SrSnNb2O8 (C2/m)

SrSnNb2O8 was modelled from SrGeV2O8 (C2/m; itself a constructed crystal) by replacing V by Nb, then replacing Ge by Sn.

Our DFT code relaxed the cell in HSE06, with our DFT code's soft PAW datasets, plane waves to 420 eV, Gaussian smearing of 0.02 eV. That geometry also served for mBJ (VASP). A copy was also relaxed with r2SCAN (our DFT code) and the machine-learned potential SevenNet-0.

Computing times, on virtual CPUs of a shared AMD EPYC server
Method | k-points | One run
HSE06 (our DFT code) | 5×5×4 | 99 s on 2 CPUs
r2SCAN (our DFT code) | 5×5×4 | 61 s on 1 CPU
mBJ (VASP) | 5×5×4 | not given
mBEEF (VASP) | 5×5×4 | not given
HSE12s (our DFT code) | 3×3×2 | 59 s on 1 CPU
HSE06+BSE (VASP) | 5×5×3 | not given
SevenNet-0 | n/a | under 1 s on 1 CPU
One run is the wall time to compute the 12-atom cell from scratch, at fixed geometry with those k-points, plus any analysis of its bands, orbitals and charges, which differs between methods. Semilocal runs correct the energies, forces and stresses of HSE12s (our DFT code) for a coarse k-mesh, and a single run's time leaves them out. The time of a method with +BSE in its name includes its semilocal bands and screening, but not the run whose gap it borrows.

The crystal is monoclinic (C2/m). Its primitive cell in POSCAR format:
SrSnNb2O8
1.0
2.1404 -5.0106 0.0512
5.4485 -0.0212 0.0512
0.0048 -0.0032 7.3181
O Nb Sn Sr
8 2 1 1
Direct
0.2183 0.2183 0.5428
0.7817 0.7817 0.4572
0.2728 0.2728 0.9356
0.7272 0.7272 0.0644
0.7901 0.2641 0.2967
0.2099 0.7359 0.7033
0.7359 0.2099 0.7033
0.2641 0.7901 0.2967
0.3582 0.3582 0.7184
0.6418 0.6418 0.2816
0 0 0.5
0 0 0

Sr has 6 O at 2.52 to 2.61 Å; Nb has 4 O at 1.76 to 1.89 Å; Sn has 6 O at 2.02 to 2.07 Å.

Property | Method and value
Band gap (eV) | HSE06 gives 5.74, r2SCAN gives 4.57, mBJ gives 5.06
Formation energy (eV/atom) | HSE06 gives −2.538, r2SCAN gives −2.675, SevenNet-0 gives −2.451
Volume per atom (Å³) | HSE06 gives 16.62, r2SCAN gives 16.32, SevenNet-0 gives 17.33
Bulk modulus (GPa) | SevenNet-0 gives 51
Shear modulus (GPa) | SevenNet-0 gives 25
Debye temperature from elasticity (K) | SevenNet-0 gives 315

In HSE06 the gap is indirect. Excitons were added by the Bethe-Salpeter equation (HSE06+BSE, in VASP), on r2SCAN bands moved rigidly to the gap of HSE06. In tests, such excitons' binding energies lay 10 to 90% above those of published calculations. The ions are held still. In a polar crystal their screening weakens the real binding, at times severalfold if it is well under 1 eV. The equation's k-mesh and limited bands can put its refractive index 5% off, or 10% near the absorption edge. HSE06's gap is often 1 to 3 eV too narrow in a wide-gap crystal, and about 1 eV in a thin film, which puts the excitons too low by as much, and an index up to 15% too high. In HSE06+BSE, the lowest direct exciton's binding energy is 1.68 eV, the lowest bright exciton's energy is 4.36 eV and the mean refractive index at 589 nm is 1.86. The binding energy counts from the smallest direct gap, and that exciton is dark or weak.

At 0 K, HSE06 finds no imaginary vibration at the zone centre.